Relaxed crystal structures

Sr3Ga2Si2 (Immm), relaxed in r2SCAN:
{"group": "Immm", "cell": {"a": 4.162, "b": 4.788, "c": 18.932}, "sites": [["Sr", "2a", 0, 0, 0], ["Sr", "4j", 0.5, 0, 0.1833], ["Ga", "4i", 0, 0, 0.4353], ["Si", "4j", 0.5, 0, 0.3629]]}

Ba3Al2Sn2 (Immm), relaxed in r2SCAN:
{"group": "Immm", "cell": {"a": 4.614, "b": 5.286, "c": 20.721}, "sites": [["Ba", "2a", 0, 0, 0], ["Ba", "4j", 0.5, 0, 0.182], ["Al", "4i", 0, 0, 0.4385], ["Sn", "4j", 0.5, 0, 0.3644]]}

Ba3In2Sn2 (Immm), relaxed in r2SCAN:
{"group": "Immm", "cell": {"a": 4.757, "b": 5.287, "c": 21.411}, "sites": [["Ba", "2a", 0, 0, 0], ["Ba", "4j", 0.5, 0, 0.1832], ["In", "4i", 0, 0, 0.4352], ["Sn", "4j", 0.5, 0, 0.3578]]}

Ba3Al2Sn2 (Immm), relaxed in PBEsol:
{"group": "Immm", "cell": {"a": 4.567, "b": 5.153, "c": 20.536}, "sites": [["Ba", "2a", 0, 0, 0], ["Ba", "4j", 0.5, 0, 0.1828], ["Al", "4i", 0, 0, 0.438], ["Sn", "4j", 0.5, 0, 0.3638]]}
